Relaxed crystal structures

CaLaAlGeO6 (Pc), relaxed in r2SCAN:
{"group": "Pn", "cell": {"a": 5.343, "b": 5.326, "c": 7.516, "beta": 90.01}, "sites": [["La", "2a", 0.997, 0.2564, 0.25], ["Ca", "2a", 0.0033, 0.2361, 0.7501], ["Ge", "2a", 0.4984, 0.2509, -0.0003], ["Al", "2a", -0.0015, 0.7493, 0.0003], ["O", "2a", 0.0551, 0.7473, 0.2507], ["O", "2a", 0.9519, 0.7546, 0.7495], ["O", "2a", 0.731, 0.516, 0.029], ["O", "2a", 0.2591, 0.9902, 0.975], ["O", "2a", 0.7325, 0.5169, 0.4711], ["O", "2a", 0.2576, 0.9893, 0.525]]}

SrLaAlGeO6 (P42/mmc), relaxed in r2SCAN:
{"group": "P4_2/mmc", "cell": {"a": 5.377, "c": 7.6}, "sites": [["La", "2e", 0, 0, 0.25], ["Sr", "2f", 0.5, 0.5, 0.25], ["Ge", "2c", 0, 0.5, 0], ["Al", "2d", 0, 0.5, 0.5], ["O", "4i", 0, 0.5, 0.2492], ["O", "8q", 0.244, 0.2452, 0]]}
